Relaxed surfaces of PbFeGe3O10H4 (P21/m)

Miller indices refer to the conventional cell with roughly a = 5.4 Å, b = 13.6 Å, c = 5.8 Å, beta = 111.8°. A slab's termination, or an adsorbate's site, needn't be the most stable one. Unless it was free, the lattice is the bulk crystal's, which may come from another functional.

A (001) slab with OH added as an adsorbate (4 Fe, 12 Ge, 17 H, 41 O and 4 Pb atoms, net moment 1 μB), relaxed in r2SCAN+U with the first 25 atoms held:
78
Lattice="5.4143 0 0 0 13.5894 0 0 0 25.3829" pbc="T T F"
O 0.743 3.113 5.601
H 1.48 2.523 5.796
H 4.977 2.271 6.202
Fe 0.662 4.874 6.178
H 2.746 0.798 6.641
O 4.217 1.813 6.703
O 1.835 0.523 6.84
O 4.32 5.343 6.817
H 2.81 6.065 6.76
O 1.853 6.268 6.936
Pb 1.355 10.428 7.194
O 0.061 7.825 8.037
O 0.099 12.685 8.023
O 2.629 8.581 8.217
O 2.65 11.938 8.289
Ge 4.409 1.913 8.42
Ge 4.38 5.168 8.535
Ge 1.591 0.106 8.561
O 4.863 10.279 8.612
Ge 1.571 6.977 8.672
O 3.919 3.522 9.011
Ge 4.233 8.633 8.959
Ge 4.262 11.94 8.977
O 0.596 1.626 9.072
O 0.561 5.463 9.226
O 3.259 0.837 9.232
O 3.181 6.186 9.354
O 1.51 13.027 10.346
O 1.483 7.717 10.416
Pb 1.713 3.547 10.557
H 1.669 9.551 10.632
H 1.668 11.173 10.609
H 0.562 7.758 10.738
O 4.268 8.482 10.691
O 4.308 12.159 10.698
H 0.596 12.983 10.681
O 1.572 10.37 11.16
Fe 3.222 0.153 11.385
Fe 3.184 6.954 11.489
O 4.838 3.578 11.745
H 0.435 0.955 12.129
O 2.142 1.689 12.179
O 2.104 5.369 12.182
H 0.39 6.199 12.193
H 4.737 2.761 12.273
H 4.742 4.385 12.293
Pb 4.691 10.334 12.338
O 4.929 0.903 12.451
O 4.891 6.224 12.533
O 3.224 12.981 13.538
O 3.148 7.64 13.647
O 0.428 12.245 13.68
O 0.4 8.411 13.78
Ge 2.18 1.85 13.909
Ge 2.15 5.154 13.904
O 2.494 10.325 13.909
Ge 4.841 0.185 14.197
O 1.551 3.492 14.266
Ge 4.815 6.894 14.318
Ge 2.023 11.969 14.367
Ge 1.988 8.705 14.453
O 3.789 1.798 14.64
O 3.761 5.154 14.599
O 0.938 1.04 14.826
O 0.901 5.902 14.856
Pb 5.054 3.613 15.689
O 4.584 13.11 15.945
O 4.585 7.34 16.031
O 2.105 12.215 16.079
H 3.634 12.891 16.145
O 2.149 8.612 16.182
H 3.675 7.588 16.252
H 1.377 9.108 16.574
H 4.72 9.758 16.803
O 0.148 10.224 16.783
Fe 0.454 12.043 17.016
O 0.478 12.705 18.707
H 0.408 12.114 19.46

A (001) slab with O added as an adsorbate (4 Fe, 12 Ge, 16 H, 41 O and 4 Pb atoms), relaxed in r2SCAN+U with the first 25 atoms held:
77
Lattice="5.4143 0 0 0 13.5894 0 0 0 25.3829" pbc="T T F"
O 0.743 3.113 5.601
H 1.48 2.523 5.796
H 4.977 2.271 6.202
Fe 0.662 4.874 6.178
H 2.746 0.798 6.641
O 4.217 1.813 6.703
O 1.835 0.523 6.84
O 4.32 5.343 6.817
H 2.81 6.065 6.76
O 1.853 6.268 6.936
Pb 1.355 10.428 7.194
O 0.061 7.825 8.037
O 0.099 12.685 8.023
O 2.629 8.581 8.217
O 2.65 11.938 8.289
Ge 4.409 1.913 8.42
Ge 4.38 5.168 8.535
Ge 1.591 0.106 8.561
O 4.863 10.279 8.612
Ge 1.571 6.977 8.672
O 3.919 3.522 9.011
Ge 4.233 8.633 8.959
Ge 4.262 11.94 8.977
O 0.596 1.626 9.072
O 0.561 5.463 9.226
O 3.258 0.836 9.231
O 3.182 6.187 9.354
O 1.507 13.023 10.346
O 1.487 7.719 10.416
Pb 1.715 3.551 10.553
H 1.667 9.557 10.64
H 1.666 11.178 10.622
H 0.566 7.757 10.74
O 4.272 8.487 10.691
O 4.307 12.158 10.699
H 0.59 12.972 10.676
O 1.571 10.374 11.173
Fe 3.217 0.152 11.383
Fe 3.191 6.959 11.487
O 4.839 3.587 11.743
H 0.425 0.942 12.127
O 2.142 1.689 12.175
O 2.104 5.378 12.172
H 0.4 6.19 12.184
H 4.739 2.773 12.276
H 4.744 4.395 12.29
Pb 4.686 10.339 12.348
O 4.919 0.903 12.45
O 4.901 6.234 12.524
O 3.169 7.66 13.642
O 3.206 12.995 13.566
O 0.411 12.25 13.679
O 0.412 8.415 13.783
Ge 2.184 1.849 13.905
Ge 2.155 5.144 13.891
O 2.485 10.343 13.936
Ge 4.839 0.197 14.198
O 1.547 3.49 14.254
Ge 4.827 6.896 14.314
Ge 2 11.985 14.389
Ge 2 8.71 14.452
O 3.792 1.81 14.64
O 3.77 5.149 14.572
O 0.944 1.037 14.822
O 0.909 5.896 14.845
Pb 5.059 3.641 15.688
O 4.59 13.133 15.949
O 4.605 7.295 16.037
O 2.006 12.203 16.108
H 3.725 7.643 16.247
O 2.175 8.582 16.179
H 3.655 12.986 16.21
H 1.414 9.049 16.6
O 0.125 10.203 16.799
Fe 0.383 11.987 17.038
H 4.831 9.815 17.328
O 5.127 12.239 18.498

A (001) slab with O added as an adsorbate (4 Fe, 12 Ge, 16 H, 41 O and 4 Pb atoms), relaxed in r2SCAN+U with the first 25 atoms held:
77
Lattice="5.4143 0 0 0 13.5894 0 0 0 25.3829" pbc="T T F"
O 0.743 3.113 5.601
H 1.48 2.523 5.796
H 4.977 2.271 6.202
Fe 0.662 4.874 6.178
H 2.746 0.798 6.641
O 4.217 1.813 6.703
O 1.835 0.523 6.84
O 4.32 5.343 6.817
H 2.81 6.065 6.76
O 1.853 6.268 6.936
Pb 1.355 10.428 7.194
O 0.061 7.825 8.037
O 0.099 12.685 8.023
O 2.629 8.581 8.217
O 2.65 11.938 8.289
Ge 4.409 1.913 8.42
Ge 4.38 5.168 8.535
Ge 1.591 0.106 8.561
O 4.863 10.279 8.612
Ge 1.571 6.977 8.672
O 3.919 3.522 9.011
Ge 4.233 8.633 8.959
Ge 4.262 11.94 8.977
O 0.596 1.626 9.072
O 0.561 5.463 9.226
O 3.26 0.837 9.233
O 3.183 6.188 9.354
O 1.509 13.024 10.345
O 1.485 7.719 10.416
Pb 1.711 3.541 10.553
H 1.668 9.551 10.646
H 1.666 11.173 10.615
H 0.564 7.756 10.74
O 4.27 8.487 10.691
O 4.306 12.155 10.7
H 0.595 12.984 10.681
O 1.571 10.373 11.171
Fe 3.218 0.147 11.393
Fe 3.19 6.957 11.486
O 4.835 3.566 11.748
H 0.429 0.939 12.139
O 2.131 1.684 12.171
O 2.111 5.37 12.171
H 0.405 6.189 12.189
H 4.733 2.748 12.276
H 4.734 4.37 12.298
Pb 4.685 10.345 12.341
O 4.923 0.888 12.461
O 4.906 6.237 12.526
O 3.206 12.982 13.545
O 3.159 7.639 13.651
O 0.414 12.237 13.708
O 0.395 8.426 13.825
Ge 2.169 1.85 13.9
Ge 2.159 5.148 13.892
O 2.492 10.319 13.93
Ge 4.827 0.182 14.217
O 1.537 3.495 14.247
Ge 4.828 6.881 14.314
Ge 2.016 11.967 14.396
Ge 2 8.698 14.466
O 3.781 1.824 14.619
O 3.775 5.137 14.578
O 0.932 1.049 14.832
O 0.926 5.915 14.847
Pb 5.049 3.584 15.677
O 4.588 7.297 16.036
O 4.546 13.18 15.968
O 2.115 12.17 16.101
H 3.604 12.907 16.141
H 3.659 7.478 16.248
O 2.198 8.562 16.195
H 1.4 8.833 16.702
Fe 0.41 11.994 16.969
H 4.52 9.373 17.155
O 5.411 9.746 17.246
O 5.253 10.794 18.289

A (001) slab with O added as an adsorbate (4 Fe, 12 Ge, 16 H, 41 O and 4 Pb atoms), relaxed in r2SCAN+U with the first 25 atoms held:
77
Lattice="5.4143 0 0 0 13.5894 0 0 0 25.3829" pbc="T T F"
O 0.743 3.113 5.601
H 1.48 2.523 5.796
H 4.977 2.271 6.202
Fe 0.662 4.874 6.178
H 2.746 0.798 6.641
O 4.217 1.813 6.703
O 1.835 0.523 6.84
O 4.32 5.343 6.817
H 2.81 6.065 6.76
O 1.853 6.268 6.936
Pb 1.355 10.428 7.194
O 0.061 7.825 8.037
O 0.099 12.685 8.023
O 2.629 8.581 8.217
O 2.65 11.938 8.289
Ge 4.409 1.913 8.42
Ge 4.38 5.168 8.535
Ge 1.591 0.106 8.561
O 4.863 10.279 8.612
Ge 1.571 6.977 8.672
O 3.919 3.522 9.011
Ge 4.233 8.633 8.959
Ge 4.262 11.94 8.977
O 0.596 1.626 9.072
O 0.561 5.463 9.226
O 3.259 0.838 9.234
O 3.182 6.186 9.355
O 1.508 13.025 10.346
O 1.483 7.719 10.415
Pb 1.713 3.545 10.553
H 1.665 9.549 10.646
H 1.665 11.17 10.625
H 0.563 7.758 10.739
O 4.268 8.487 10.691
O 4.305 12.158 10.7
H 0.594 12.982 10.68
O 1.567 10.367 11.177
Fe 3.218 0.152 11.383
Fe 3.188 6.958 11.484
O 4.837 3.581 11.743
H 0.426 0.952 12.129
O 2.139 1.687 12.174
O 2.105 5.374 12.172
H 0.396 6.199 12.183
H 4.735 2.767 12.275
H 4.742 4.39 12.287
Pb 4.684 10.334 12.351
O 4.919 0.903 12.451
O 4.898 6.23 12.523
O 3.17 7.664 13.637
O 3.2 13 13.567
O 0.409 12.251 13.685
O 0.416 8.412 13.773
Ge 2.183 1.844 13.904
Ge 2.152 5.142 13.89
O 2.487 10.346 13.941
Ge 4.835 0.195 14.2
O 1.548 3.487 14.254
Ge 4.826 6.898 14.308
Ge 2.001 8.712 14.449
Ge 1.999 11.987 14.395
O 3.789 1.809 14.641
O 3.765 5.152 14.577
O 0.941 1.036 14.822
O 0.905 5.893 14.842
Pb 5.061 3.645 15.686
O 4.604 7.303 16.031
O 4.584 13.133 15.953
O 2.001 12.202 16.114
H 3.712 7.614 16.247
O 2.169 8.571 16.176
H 3.649 12.986 16.215
H 1.399 9.033 16.585
O 0.088 10.19 16.663
Fe 0.368 11.954 17.015
H 4.769 9.784 17.141
O 5.084 12.144 18.473

A (001) slab with O2H added as an adsorbate (4 Fe, 12 Ge, 17 H, 42 O and 4 Pb atoms, net moment 1 μB), relaxed in r2SCAN+U with the first 25 atoms held:
79
Lattice="5.4143 0 0 0 13.5894 0 0 0 25.3829" pbc="T T F"
O 0.743 3.113 5.601
H 1.48 2.523 5.796
H 4.977 2.271 6.202
Fe 0.662 4.874 6.178
H 2.746 0.798 6.641
O 4.217 1.813 6.703
O 1.835 0.523 6.84
O 4.32 5.343 6.817
H 2.81 6.065 6.76
O 1.853 6.268 6.936
Pb 1.355 10.428 7.194
O 0.061 7.825 8.037
O 0.099 12.685 8.023
O 2.629 8.581 8.217
O 2.65 11.938 8.289
Ge 4.409 1.913 8.42
Ge 4.38 5.168 8.535
Ge 1.591 0.106 8.561
O 4.863 10.279 8.612
Ge 1.571 6.977 8.672
O 3.919 3.522 9.011
Ge 4.233 8.633 8.959
Ge 4.262 11.94 8.977
O 0.596 1.626 9.072
O 0.561 5.463 9.226
O 3.259 0.837 9.232
O 3.181 6.185 9.355
O 1.51 13.027 10.346
O 1.484 7.714 10.418
Pb 1.714 3.545 10.555
H 1.674 9.527 10.646
H 1.673 11.147 10.608
H 0.564 7.751 10.743
O 4.265 8.479 10.69
O 4.312 12.157 10.698
H 0.595 12.983 10.678
O 1.588 10.351 11.171
Fe 3.223 0.15 11.384
Fe 3.185 6.946 11.489
O 4.839 3.576 11.745
H 0.437 0.954 12.12
O 2.144 1.688 12.178
O 2.101 5.365 12.184
H 0.392 6.181 12.199
H 4.732 2.757 12.269
H 4.74 4.381 12.296
Pb 4.693 10.328 12.336
O 4.932 0.897 12.445
O 4.892 6.22 12.533
O 3.232 12.971 13.528
O 3.145 7.628 13.648
O 0.433 12.239 13.68
O 0.398 8.408 13.78
Ge 2.181 1.848 13.909
Ge 2.153 5.154 13.907
O 2.499 10.316 13.907
Ge 4.845 0.179 14.191
O 1.554 3.489 14.269
Ge 4.815 6.892 14.319
Ge 2.031 11.96 14.356
Ge 1.987 8.698 14.455
O 3.789 1.79 14.637
O 3.765 5.145 14.601
O 0.937 1.038 14.823
O 0.9 5.897 14.857
Pb 5.057 3.603 15.688
O 4.582 13.108 15.945
O 4.589 7.335 16.032
O 2.119 12.216 16.068
H 3.631 12.87 16.13
O 2.146 8.61 16.182
H 3.682 7.592 16.257
H 1.379 9.112 16.576
H 4.708 9.785 16.84
O 0.144 10.234 16.793
Fe 0.464 12.05 16.995
O 0.63 0.434 18.712
O 0.533 12.576 18.774
H 5.251 0.672 19.209

A (001) slab with O2H added as an adsorbate (4 Fe, 12 Ge, 17 H, 42 O and 4 Pb atoms, net moment 1 μB), relaxed in r2SCAN+U with the first 25 atoms held:
79
Lattice="5.4143 0 0 0 13.5894 0 0 0 25.3829" pbc="T T F"
O 0.743 3.113 5.601
H 1.48 2.523 5.796
H 4.977 2.271 6.202
Fe 0.662 4.874 6.178
H 2.746 0.798 6.641
O 4.217 1.813 6.703
O 1.835 0.523 6.84
O 4.32 5.343 6.817
H 2.81 6.065 6.76
O 1.853 6.268 6.936
Pb 1.355 10.428 7.194
O 0.061 7.825 8.037
O 0.099 12.685 8.023
O 2.629 8.581 8.217
O 2.65 11.938 8.289
Ge 4.409 1.913 8.42
Ge 4.38 5.168 8.535
Ge 1.591 0.106 8.561
O 4.863 10.279 8.612
Ge 1.571 6.977 8.672
O 3.919 3.522 9.011
Ge 4.233 8.633 8.959
Ge 4.262 11.94 8.977
O 0.596 1.626 9.072
O 0.561 5.463 9.226
O 3.26 0.838 9.233
O 3.181 6.185 9.355
O 1.511 13.028 10.346
O 1.484 7.714 10.417
Pb 1.713 3.543 10.561
H 1.68 9.547 10.632
H 1.679 11.169 10.602
H 0.563 7.755 10.739
O 4.269 8.479 10.69
O 4.309 12.16 10.698
H 0.597 12.98 10.68
O 1.577 10.368 11.156
Fe 3.222 0.152 11.387
Fe 3.186 6.949 11.489
O 4.837 3.574 11.743
H 0.434 0.952 12.134
O 2.144 1.687 12.187
O 2.107 5.361 12.185
H 0.397 6.189 12.194
H 4.742 2.757 12.274
H 4.74 4.381 12.29
Pb 4.692 10.332 12.33
O 4.928 0.901 12.456
O 4.898 6.225 12.531
O 3.221 12.978 13.541
O 3.152 7.634 13.642
O 0.43 12.241 13.667
O 0.406 8.414 13.781
Ge 2.182 1.839 13.918
Ge 2.155 5.148 13.907
O 2.5 10.322 13.904
Ge 4.842 0.173 14.199
O 1.56 3.485 14.279
Ge 4.822 6.896 14.314
Ge 2.021 11.963 14.368
Ge 1.997 8.701 14.454
O 3.767 5.15 14.6
O 3.788 1.78 14.657
O 0.935 1.032 14.831
O 0.904 5.899 14.855
Pb 5.056 3.61 15.692
O 4.59 13.066 15.937
O 4.588 7.353 16.023
O 2.078 12.192 16.08
H 3.672 7.582 16.246
O 2.161 8.608 16.178
H 3.643 12.881 16.163
H 1.399 9.117 16.597
H 4.796 9.638 16.781
O 0.194 10.136 16.94
Fe 0.435 11.985 17.024
O 4.555 12.44 18.808
O 0.596 12.634 18.781
H 4.475 11.648 19.358

A (001) slab with O2H added as an adsorbate (4 Fe, 12 Ge, 17 H, 42 O and 4 Pb atoms, net moment 1 μB), relaxed in r2SCAN+U with the first 25 atoms held:
79
Lattice="5.4143 0 0 0 13.5894 0 0 0 25.3829" pbc="T T F"
O 0.743 3.113 5.601
H 1.48 2.523 5.796
H 4.977 2.271 6.202
Fe 0.662 4.874 6.178
H 2.746 0.798 6.641
O 4.217 1.813 6.703
O 1.835 0.523 6.84
O 4.32 5.343 6.817
H 2.81 6.065 6.76
O 1.853 6.268 6.936
Pb 1.355 10.428 7.194
O 0.061 7.825 8.037
O 0.099 12.685 8.023
O 2.629 8.581 8.217
O 2.65 11.938 8.289
Ge 4.409 1.913 8.42
Ge 4.38 5.168 8.535
Ge 1.591 0.106 8.561
O 4.863 10.279 8.612
Ge 1.571 6.977 8.672
O 3.919 3.522 9.011
Ge 4.233 8.633 8.959
Ge 4.262 11.94 8.977
O 0.596 1.626 9.072
O 0.561 5.463 9.226
O 3.26 0.837 9.232
O 3.181 6.186 9.355
O 1.512 13.028 10.346
O 1.482 7.718 10.415
Pb 1.712 3.549 10.555
H 1.672 9.556 10.624
H 1.666 11.178 10.601
H 0.56 7.764 10.736
O 4.269 8.484 10.691
O 4.309 12.161 10.698
H 0.598 12.986 10.682
O 1.572 10.374 11.153
Fe 3.227 0.157 11.384
Fe 3.182 6.959 11.488
O 4.838 3.583 11.744
H 0.442 0.96 12.129
O 2.149 1.693 12.179
O 2.098 5.376 12.18
H 0.385 6.209 12.194
H 4.736 2.766 12.273
H 4.743 4.39 12.291
Pb 4.694 10.342 12.339
O 4.935 0.91 12.451
O 4.887 6.234 12.534
O 3.234 12.982 13.538
O 3.14 7.642 13.658
O 0.436 12.252 13.672
O 0.394 8.414 13.791
Ge 2.19 1.853 13.909
Ge 2.145 5.155 13.9
O 2.491 10.328 13.908
Ge 4.851 0.192 14.198
O 1.548 3.492 14.262
Ge 4.808 6.898 14.321
Ge 2.028 11.975 14.362
Ge 1.983 8.713 14.46
O 3.798 1.806 14.64
O 3.758 5.15 14.589
O 0.955 1.033 14.827
O 0.892 5.895 14.856
Pb 5.058 3.64 15.69
O 4.598 13.114 15.941
O 4.576 7.311 16.041
O 2.119 12.209 16.078
H 3.655 12.858 16.121
O 2.138 8.631 16.191
H 3.674 7.592 16.26
H 1.348 9.094 16.581
O 0.081 10.235 16.747
H 4.651 9.791 16.873
Fe 0.478 12.028 17.022
O 0.242 12.916 18.667
O 1.336 12.029 19.086
H 2.074 12.65 19.175

A (001) slab with O2H added as an adsorbate (4 Fe, 12 Ge, 17 H, 42 O and 4 Pb atoms, net moment 1 μB), relaxed in r2SCAN+U with the first 25 atoms held:
79
Lattice="5.4143 0 0 0 13.5894 0 0 0 25.3829" pbc="T T F"
O 0.743 3.113 5.601
H 1.48 2.523 5.796
H 4.977 2.271 6.202
Fe 0.662 4.874 6.178
H 2.746 0.798 6.641
O 4.217 1.813 6.703
O 1.835 0.523 6.84
O 4.32 5.343 6.817
H 2.81 6.065 6.76
O 1.853 6.268 6.936
Pb 1.355 10.428 7.194
O 0.061 7.825 8.037
O 0.099 12.685 8.023
O 2.629 8.581 8.217
O 2.65 11.938 8.289
Ge 4.409 1.913 8.42
Ge 4.38 5.168 8.535
Ge 1.591 0.106 8.561
O 4.863 10.279 8.612
Ge 1.571 6.977 8.672
O 3.919 3.522 9.011
Ge 4.233 8.633 8.959
Ge 4.262 11.94 8.977
O 0.596 1.626 9.072
O 0.561 5.463 9.226
O 3.259 0.837 9.233
O 3.182 6.186 9.354
O 1.509 13.025 10.346
O 1.485 7.717 10.414
Pb 1.712 3.547 10.553
H 1.671 9.554 10.629
H 1.661 11.176 10.605
H 0.564 7.761 10.737
O 4.272 8.483 10.69
O 4.307 12.16 10.699
H 0.595 12.983 10.681
O 1.576 10.372 11.159
Fe 3.219 0.155 11.385
Fe 3.185 6.956 11.489
O 4.835 3.582 11.743
H 0.43 0.959 12.129
O 2.139 1.692 12.178
O 2.099 5.375 12.182
H 0.392 6.199 12.196
H 4.733 2.769 12.276
H 4.741 4.393 12.286
Pb 4.691 10.337 12.338
O 4.923 0.907 12.45
O 4.893 6.23 12.535
O 3.215 12.99 13.542
O 3.15 7.649 13.646
O 0.42 12.249 13.683
O 0.401 8.418 13.785
Ge 2.176 1.852 13.908
Ge 2.148 5.157 13.903
O 2.492 10.335 13.913
Ge 4.836 0.189 14.197
O 1.547 3.495 14.262
Ge 4.816 6.899 14.318
Ge 2.017 11.976 14.373
Ge 1.991 8.712 14.456
O 3.784 1.804 14.639
O 3.76 5.157 14.596
O 0.933 1.045 14.825
O 0.901 5.906 14.857
Pb 5.051 3.616 15.685
O 4.578 13.115 15.943
O 4.582 7.34 16.032
O 2.081 12.214 16.086
H 3.67 7.589 16.248
O 2.159 8.616 16.183
H 3.631 12.915 16.16
H 1.389 9.114 16.588
H 4.752 9.7 16.802
O 0.172 10.179 16.852
Fe 0.426 12.021 17.01
O 4.536 12.441 18.811
O 0.569 12.658 18.772
H 4.472 11.656 19.375

A (001) slab with O2H added as an adsorbate (4 Fe, 12 Ge, 17 H, 42 O and 4 Pb atoms, net moment 1 μB), relaxed in r2SCAN+U with the first 25 atoms held:
79
Lattice="5.4143 0 0 0 13.5894 0 0 0 25.3829" pbc="T T F"
O 0.743 3.113 5.601
H 1.48 2.523 5.796
H 4.977 2.271 6.202
Fe 0.662 4.874 6.178
H 2.746 0.798 6.641
O 4.217 1.813 6.703
O 1.835 0.523 6.84
O 4.32 5.343 6.817
H 2.81 6.065 6.76
O 1.853 6.268 6.936
Pb 1.355 10.428 7.194
O 0.061 7.825 8.037
O 0.099 12.685 8.023
O 2.629 8.581 8.217
O 2.65 11.938 8.289
Ge 4.409 1.913 8.42
Ge 4.38 5.168 8.535
Ge 1.591 0.106 8.561
O 4.863 10.279 8.612
Ge 1.571 6.977 8.672
O 3.919 3.522 9.011
Ge 4.233 8.633 8.959
Ge 4.262 11.94 8.977
O 0.596 1.626 9.072
O 0.561 5.463 9.226
O 3.26 0.838 9.232
O 3.181 6.185 9.355
O 1.512 13.028 10.346
O 1.483 7.717 10.416
Pb 1.712 3.554 10.561
H 1.674 9.555 10.624
H 1.665 11.178 10.603
H 0.561 7.761 10.737
O 4.268 8.482 10.691
O 4.309 12.161 10.698
H 0.598 12.987 10.683
O 1.573 10.373 11.153
Fe 3.225 0.159 11.383
Fe 3.18 6.957 11.494
O 4.835 3.587 11.742
H 0.439 0.965 12.127
O 2.148 1.696 12.182
O 2.098 5.375 12.189
H 0.385 6.207 12.204
H 4.74 2.769 12.269
H 4.741 4.393 12.292
Pb 4.689 10.339 12.331
O 4.933 0.915 12.449
O 4.887 6.234 12.542
O 3.237 12.974 13.52
O 3.135 7.635 13.663
O 0.438 12.25 13.656
O 0.388 8.42 13.797
Ge 2.183 1.856 13.911
Ge 2.147 5.161 13.912
O 2.493 10.322 13.899
Ge 4.848 0.182 14.19
O 1.551 3.496 14.273
Ge 4.808 6.897 14.331
Ge 2.03 11.971 14.347
Ge 1.981 8.711 14.463
O 3.79 1.792 14.644
O 3.759 5.155 14.606
O 0.942 1.038 14.823
O 0.897 5.906 14.865
Pb 5.051 3.611 15.693
O 4.6 13.083 15.929
O 4.578 7.342 16.044
O 2.123 12.214 16.056
H 3.651 12.852 16.126
O 2.133 8.643 16.193
H 3.67 7.597 16.263
H 1.356 9.122 16.599
H 4.687 9.812 16.879
O 0.136 10.232 16.944
Fe 0.494 12.058 17.03
O 0.327 12.89 18.705
O 1.52 12.104 19.03
H 1.145 11.402 19.582

A (001) slab (4 Fe, 12 Ge, 16 H, 40 O and 4 Pb atoms), relaxed in r2SCAN+U with the first 25 atoms held:
76
Lattice="5.4143 0 0 0 13.5894 0 0 0 25.3829" pbc="T T F"
O 0.743 3.113 5.601
H 1.48 2.523 5.796
H 4.977 2.271 6.202
Fe 0.662 4.874 6.178
H 2.746 0.798 6.641
O 4.217 1.813 6.703
O 1.835 0.523 6.84
O 4.32 5.343 6.817
H 2.81 6.065 6.76
O 1.853 6.268 6.936
Pb 1.355 10.428 7.194
O 0.061 7.825 8.037
O 0.099 12.685 8.023
O 2.629 8.581 8.217
O 2.65 11.938 8.289
Ge 4.409 1.913 8.42
Ge 4.38 5.168 8.535
Ge 1.591 0.106 8.561
O 4.863 10.279 8.612
Ge 1.571 6.977 8.672
O 3.919 3.522 9.011
Ge 4.233 8.633 8.959
Ge 4.262 11.94 8.977
O 0.596 1.626 9.072
O 0.561 5.463 9.226
O 3.259 0.839 9.233
O 3.182 6.186 9.355
O 1.512 13.028 10.346
O 1.484 7.716 10.416
Pb 1.712 3.547 10.56
H 1.672 9.559 10.613
H 1.666 11.184 10.593
H 0.563 7.759 10.738
O 4.267 8.483 10.69
O 4.306 12.162 10.698
H 0.599 12.993 10.684
O 1.57 10.377 11.14
Fe 3.221 0.158 11.389
Fe 3.184 6.954 11.493
O 4.832 3.591 11.747
H 0.428 0.972 12.142
O 2.136 1.69 12.189
O 2.097 5.371 12.183
H 0.392 6.202 12.201
H 4.727 2.773 12.274
H 4.742 4.395 12.3
Pb 4.694 10.338 12.323
O 4.921 0.92 12.462
O 4.893 6.238 12.538
O 3.226 12.979 13.523
O 3.139 7.628 13.656
O 0.43 12.255 13.658
O 0.387 8.425 13.819
Ge 2.171 1.847 13.92
Ge 2.143 5.152 13.904
O 2.485 10.314 13.87
Ge 4.836 0.182 14.203
O 1.539 3.491 14.267
Ge 4.81 6.897 14.328
Ge 2.028 11.961 14.345
Ge 1.991 8.707 14.467
O 3.759 5.141 14.586
O 3.775 1.791 14.66
O 0.929 1.035 14.838
O 0.894 5.897 14.861
Pb 5.045 3.627 15.687
O 4.553 13.071 15.943
O 4.565 7.307 16.049
O 2.09 12.143 16.062
H 3.596 12.867 16.118
H 3.658 7.597 16.248
O 2.185 8.616 16.185
H 1.423 9.071 16.683
Fe 0.331 11.683 16.703
H 4.91 9.345 17.116
O 0.247 9.925 17.288
